Relaxed structures: Imm2 Cu2SnTe3(010) on Pnnm Ti2Se(100)

6 cells of Cu2SnTe3(010) on 3 of Ti2Se(100), with [20-1] along [001]; the film is strained by −1.9% and −3.6% in the plane and +2.5% along its normal. The learned potential PET-MAD placed the film on the substrate, for up to three pairs of terminations. DFT then relaxed up to 6 Å on each side of the interface, with the rest of the substrate held and the rest of the film rigid, and the same atoms of each slab alone.

The interface (24 Cu, 36 Se, 12 Sn, 36 Te and 72 Ti atoms), relaxed in r2SCAN+rVV10:
180
Lattice="10.2932 0 0 0 14.4875 0 0 0 38.4" pbc="T T F"
Se 1.715 8.29 7.214
Se 5.146 8.29 7.214
Se 8.578 8.29 7.214
Se 3.43 1.246 7.547
Se 6.861 1.246 7.547
Se 10.292 1.246 7.547
Se 1.712 4.906 7.878
Se 5.144 4.906 7.878
Se 8.575 4.906 7.878
Ti 0 9.911 8.169
Ti 3.431 9.911 8.169
Ti 6.862 9.911 8.169
Ti -0.001 6.783 8.555
Ti 3.43 6.783 8.555
Ti 6.861 6.783 8.555
Ti 0.001 13.407 8.916
Ti 3.432 13.407 8.916
Ti 6.863 13.407 8.916
Ti 3.428 3.456 9.151
Ti 6.859 3.456 9.151
Ti 10.29 3.456 9.151
Se 1.716 11.486 9.186
Se 5.147 11.486 9.186
Se 8.578 11.486 9.186
Ti 1.715 1.07 9.306
Ti 5.146 1.07 9.306
Ti 8.577 1.07 9.306
Ti 1.715 8.741 9.857
Ti 5.146 8.741 9.857
Ti 8.577 8.741 9.857
Ti 1.712 5.599 10.482
Ti 5.143 5.599 10.482
Ti 8.574 5.599 10.482
Se 1.713 2.976 10.984
Se 5.144 2.976 10.984
Se 8.575 2.976 10.984
Ti 1.715 13.319 11.129
Ti 5.146 13.319 11.129
Ti 8.577 13.319 11.129
Ti 3.43 10.989 11.168
Ti 6.861 10.989 11.168
Ti 10.292 10.989 11.168
Ti 3.43 1.047 11.545
Ti 6.861 1.047 11.545
Ti 10.292 1.047 11.545
Ti 3.428 7.522 11.834
Ti 6.859 7.522 11.834
Ti 10.29 7.522 11.834
Se 1.714 9.428 12.329
Se 5.146 9.428 12.329
Se 8.577 9.428 12.329
Ti 3.429 4.273 12.38
Ti 6.861 4.273 12.38
Ti 10.292 4.273 12.38
Se 0.002 13.237 13.026
Se 3.434 13.238 13.031
Se 6.857 13.239 13.02
Se 1.712 6.01 13.124
Se 5.155 6.004 13.129
Se 8.572 6.004 13.138
Se 3.445 2.169 13.818
Se 6.887 2.168 13.822
Se 10.278 2.167 13.836
Ti 1.718 11.501 13.773
Ti 5.153 11.504 13.783
Ti 8.56 11.508 13.763
Ti 1.716 0.317 14.339
Ti 5.156 0.31 14.327
Ti 8.579 0.291 14.322
Ti 1.704 8.327 14.637
Ti 8.524 8.323 14.643
Ti 5.175 8.322 14.678
Ti 1.702 3.805 14.849
Ti 5.214 3.793 14.887
Ti 8.576 3.785 14.959
Ti 6.865 6.116 15.026
Ti 3.437 6.184 14.992
Ti 10.291 6.154 15.007
Se 6.858 10.237 15.233
Se 3.434 10.265 15.213
Se 10.274 10.27 15.165
Ti 0.011 12.914 15.66
Ti 3.432 12.932 15.683
Ti 6.863 12.92 15.658
Ti 6.852 1.592 16.323
Ti 0.055 1.601 16.398
Ti 3.454 1.596 16.353
Se 3.442 4.219 16.587
Se 0.054 4.278 16.721
Ti 10.07 8.363 16.839
Se 6.857 4.221 16.863
Ti 3.394 8.365 16.93
Ti 1.666 10.847 16.987
Ti 5.153 10.84 17.038
Ti 8.598 10.886 17.009
Ti 7.055 8.39 17.126
Ti 5.191 6.139 17.303
Ti 1.761 6.103 17.39
Ti 8.532 6.064 17.435
Ti 1.676 14.128 17.528
Ti 8.625 14.147 17.479
Ti 5.134 14.145 17.577
Ti 8.729 2.938 18.074
Ti 5.063 3.006 18.226
Ti 1.765 3.195 18.204
Se 0.004 12.32 18.336
Se 3.411 12.271 18.31
Se 6.872 12.289 18.292
Te 1.466 8.679 18.829
Te 5.104 8.822 18.992
Te 7.053 1.17 19.115
Cu 0.095 1.146 19.192
Te 3.199 1.158 19.186
Cu 8.876 8.298 19.152
Te 3.621 5.227 19.423
Cu 6.829 6.869 19.37
Te 9.545 4.985 19.84
Cu 1.4 12.762 20.367
Cu 5.167 0.988 20.728
Cu 1.549 5.288 20.81
Sn 5.135 10.814 21.717
Sn 8.597 13.039 21.734
Sn 5.118 3.293 21.936
Sn 1.632 7.857 21.883
Te 9.109 8.749 21.892
Sn 1.619 0.386 21.965
Te 9.268 1.389 22.017
Te 5.756 6.181 21.982
Te 2.212 10.918 22.03
Sn 8.498 6.041 22.323
Te 5.742 13.619 22.314
Te 2.3 3.417 22.402
Cu 8.53 2.44 24.29
Cu 5.113 7.324 24.282
Te 5.87 9.748 24.325
Cu 8.415 9.746 24.327
Cu 1.558 12.006 24.286
Cu 1.692 4.929 24.377
Te 9.308 12.123 24.37
Cu 5.003 0.175 24.518
Te 6.011 2.478 24.477
Te 2.578 7.278 24.489
Te 9.477 4.768 24.565
Te 2.509 14.351 24.564
Te 9.4 1.174 26.338
Te 2.538 3.588 26.338
Te 5.969 6.003 26.338
Te 9.4 8.418 26.338
Te 2.538 10.832 26.338
Te 5.969 13.247 26.338
Cu 1.619 1.248 26.46
Cu 5.051 3.663 26.46
Cu 8.482 6.077 26.46
Cu 1.619 8.492 26.46
Cu 5.051 10.907 26.46
Cu 8.482 13.321 26.46
Te 2.354 0.217 28.671
Te 5.785 2.632 28.671
Te 9.216 5.046 28.671
Te 2.354 7.461 28.671
Te 5.785 9.875 28.671
Te 9.216 12.29 28.671
Sn 8.596 2.296 28.771
Sn 1.733 4.71 28.771
Sn 5.165 7.125 28.771
Sn 8.596 9.54 28.771
Sn 1.733 11.954 28.771
Sn 5.165 14.369 28.771
Cu 1.348 1.641 30.474
Cu 4.779 4.056 30.474
Cu 8.21 6.47 30.474
Cu 1.348 8.885 30.474
Cu 4.779 11.299 30.474
Cu 8.21 13.714 30.474
Te 9.279 1.353 31.257
Te 2.417 3.768 31.257
Te 5.848 6.183 31.257
Te 9.279 8.597 31.257
Te 2.417 11.012 31.257
Te 5.848 13.426 31.257

The strained slab of Imm2 Cu2SnTe3(010) alone (24 Cu, 12 Sn and 36 Te atoms), relaxed in r2SCAN+rVV10:
72
Lattice="10.2932 0 0 0 14.4875 0 0 0 25.6" pbc="T T F"
Te 2.436 0.148 6.974
Te 5.867 2.562 6.974
Te 9.297 4.978 6.975
Te 2.435 7.392 6.975
Te 5.866 9.806 6.974
Te 9.298 12.221 6.974
Cu 4.788 0.45 7.775
Cu 8.219 2.865 7.775
Cu 1.356 5.279 7.776
Cu 4.787 7.694 7.775
Cu 8.219 10.108 7.775
Cu 1.357 12.523 7.775
Sn 1.723 1.125 9.436
Sn 5.154 3.539 9.436
Sn 8.585 5.954 9.437
Sn 1.723 8.368 9.436
Sn 5.154 10.783 9.436
Sn 8.585 13.197 9.436
Te 9.214 1.457 9.58
Te 2.352 3.872 9.58
Te 5.783 6.286 9.58
Te 9.214 8.701 9.58
Te 2.352 11.116 9.58
Te 5.783 13.53 9.58
Te 2.533 0 11.849
Cu 5.045 0.077 11.786
Te 5.964 2.415 11.849
Cu 8.476 2.491 11.785
Te 9.395 4.829 11.849
Cu 1.614 4.906 11.786
Te 2.533 7.244 11.849
Cu 5.045 7.321 11.786
Te 5.964 9.658 11.849
Cu 8.476 9.735 11.786
Cu 1.614 12.15 11.786
Te 9.395 12.073 11.849
Te 9.405 1.186 13.745
Te 2.543 3.6 13.745
Te 5.974 6.015 13.745
Te 9.405 8.43 13.745
Te 2.543 10.844 13.745
Te 5.974 13.259 13.745
Cu 1.625 1.26 13.868
Cu 5.056 3.675 13.868
Cu 8.487 6.09 13.868
Cu 1.625 8.504 13.868
Cu 5.056 10.919 13.868
Cu 8.487 13.333 13.868
Te 2.359 0.229 16.079
Te 5.79 2.644 16.079
Te 9.221 5.058 16.079
Te 2.359 7.473 16.079
Te 5.79 9.887 16.079
Te 9.221 12.302 16.079
Sn 8.601 2.308 16.179
Sn 1.739 4.722 16.179
Sn 5.17 7.137 16.179
Sn 8.601 9.552 16.179
Sn 1.739 11.966 16.179
Sn 5.17 14.381 16.179
Cu 1.354 1.653 17.881
Cu 4.785 4.068 17.881
Cu 8.216 6.482 17.881
Cu 1.354 8.897 17.881
Cu 4.785 11.311 17.881
Cu 8.216 13.726 17.881
Te 9.284 1.366 18.665
Te 2.422 3.78 18.665
Te 5.853 6.195 18.665
Te 9.284 8.609 18.665
Te 2.422 11.024 18.665
Te 5.853 13.438 18.665

The interface (24 Cu, 36 Se, 12 Sn, 36 Te and 72 Ti atoms), relaxed in r2SCAN+rVV10:
180
Lattice="10.2932 0 0 0 14.4875 0 0 0 38.4" pbc="T T F"
Se 1.715 8.318 6.737
Se 5.146 8.318 6.737
Se 8.577 8.318 6.737
Se 1.713 4.932 7.399
Se 5.144 4.932 7.399
Se 8.575 4.932 7.399
Ti 3.43 9.937 7.71
Ti 6.861 9.937 7.71
Ti 10.292 9.937 7.71
Ti 3.43 6.818 8.071
Ti 6.861 6.818 8.071
Ti 10.292 6.818 8.071
Ti 3.429 13.472 8.534
Ti 6.86 13.472 8.534
Ti 10.291 13.472 8.534
Ti 1.715 1.139 8.71
Ti 5.146 1.139 8.71
Ti 8.577 1.139 8.71
Se 1.715 11.508 8.731
Se 5.146 11.508 8.731
Se 8.577 11.508 8.731
Ti 3.429 3.616 8.779
Ti 6.86 3.616 8.779
Ti 10.291 3.616 8.779
Ti 1.715 8.758 9.383
Ti 5.146 8.758 9.383
Ti 8.577 8.758 9.383
Ti 1.713 5.609 10.003
Ti 5.144 5.609 10.003
Ti 8.575 5.609 10.003
Se 1.713 2.973 10.518
Se 5.144 2.973 10.518
Se 8.575 2.973 10.518
Ti 3.43 10.994 10.694
Ti 6.861 10.994 10.694
Ti 10.292 10.994 10.694
Ti 1.715 13.351 10.657
Ti 5.146 13.351 10.657
Ti 8.577 13.351 10.657
Ti 0.001 1.061 10.978
Ti 3.432 1.061 10.978
Ti 6.863 1.061 10.978
Ti 3.428 7.533 11.361
Ti 6.859 7.533 11.361
Ti 10.29 7.533 11.361
Ti -0.001 4.272 11.924
Ti 3.43 4.272 11.924
Ti 6.861 4.272 11.924
Se 1.714 9.433 11.852
Se 5.145 9.433 11.852
Se 8.576 9.433 11.852
Se 0 13.243 12.518
Se 3.431 13.243 12.518
Se 6.862 13.243 12.518
Se 1.716 6 12.635
Se 5.147 6 12.635
Se 8.578 6 12.635
Se 0.006 2.147 13.313
Se 3.401 2.145 13.314
Se 6.863 2.137 13.313
Ti 1.72 11.515 13.282
Ti 5.144 11.508 13.304
Ti 8.577 11.505 13.296
Ti 1.708 0.295 13.823
Ti 5.132 0.301 13.833
Ti 8.584 0.296 13.831
Ti 1.731 8.309 14.143
Ti 5.152 8.32 14.19
Ti 8.56 8.31 14.177
Ti 5.118 3.745 14.373
Ti 8.598 3.737 14.415
Ti 1.682 3.745 14.467
Ti 3.456 6.126 14.549
Ti 6.849 6.144 14.522
Ti 10.276 6.095 14.523
Se 0.007 10.252 14.689
Se 3.429 10.25 14.717
Se 6.862 10.237 14.753
Ti 6.859 12.914 15.122
Ti 0.022 12.915 15.181
Ti 3.406 12.918 15.189
Ti 0.002 1.589 15.833
Ti 3.406 1.567 15.838
Ti 6.848 1.541 15.854
Se 6.825 4.172 16.14
Se 3.482 4.173 16.273
Se 10.228 4.208 16.356
Ti 0.132 8.321 16.364
Ti 3.293 8.323 16.443
Ti 6.873 8.33 16.527
Ti 1.707 10.836 16.52
Ti 5.106 10.762 16.581
Ti 8.643 10.776 16.554
Ti 1.688 6.01 16.729
Ti 8.486 6.023 16.88
Ti 5.188 5.972 17.047
Ti 1.711 14.18 17.133
Ti 5.093 14.169 17.089
Ti 8.599 14.158 17.088
Se 6.827 12.362 17.627
Ti 5.27 2.923 17.724
Ti 8.439 2.904 17.671
Ti 1.706 2.969 17.702
Se 0.017 12.288 17.833
Se 3.41 12.275 17.84
Cu 1.57 7.973 18.434
Se 3.434 1.223 18.494
Se 10.261 1.233 18.48
Te 8.849 8.385 18.503
Se 6.856 1.057 18.581
Te 4.969 8.542 18.559
Cu 7.017 10.188 18.705
Te 7.075 5.007 19.177
Te 2.258 5.273 19.285
Cu 4.628 4.619 19.851
Te 1.687 9.568 20.407
Te 8.108 11.775 20.57
Cu 7.35 14.199 20.631
Cu 0.347 11.727 20.736
Cu 4.076 8.792 20.996
Sn 4.428 13.54 22.021
Sn 0.795 1.559 22.084
Sn 7.723 3.882 22.24
Te 4.8 3.618 22.318
Sn 4.068 6.482 22.267
Te 1.491 13.224 22.413
Te 8.026 7.982 22.515
Te 8.215 1.04 22.582
Sn 0.525 8.31 22.647
Te 1.313 5.657 22.704
Te 4.645 10.631 22.676
Sn 7.387 10.662 22.968
Cu 0.672 12.111 24.61
Cu 4.003 2.368 24.665
Te 4.829 14.44 24.728
Te 1.458 2.294 24.791
Cu 7.419 7.1 24.828
Cu 7.358 14.441 24.773
Cu 0.546 4.641 24.905
Te 8.319 4.739 24.895
Te 4.89 7.182 24.883
Cu 3.92 9.515 24.875
Te 1.406 9.696 24.893
Te 8.443 12.16 25
Te 8.345 1.213 26.755
Te 4.913 3.627 26.755
Te 1.482 6.042 26.755
Te 8.345 8.456 26.755
Te 4.913 10.871 26.755
Te 1.482 13.285 26.755
Cu 0.564 1.138 26.878
Cu 7.426 3.553 26.878
Cu 3.995 5.967 26.878
Cu 0.564 8.382 26.878
Cu 7.426 10.796 26.878
Cu 3.995 13.211 26.878
Te 1.299 2.169 29.088
Te 8.161 4.584 29.088
Te 4.73 6.998 29.088
Te 1.299 9.413 29.088
Te 8.161 11.828 29.088
Te 4.73 14.242 29.088
Sn 7.54 0.091 29.189
Sn 4.109 2.505 29.189
Sn 0.678 4.92 29.189
Sn 7.54 7.334 29.189
Sn 4.109 9.749 29.189
Sn 0.678 12.164 29.189
Cu 0.293 0.745 30.891
Cu 7.155 3.16 30.891
Cu 3.724 5.574 30.891
Cu 0.293 7.989 30.891
Cu 7.155 10.404 30.891
Cu 3.724 12.818 30.891
Te 8.224 1.033 31.674
Te 4.793 3.447 31.674
Te 1.362 5.862 31.674
Te 8.224 8.277 31.674
Te 4.793 10.691 31.674
Te 1.362 13.106 31.674
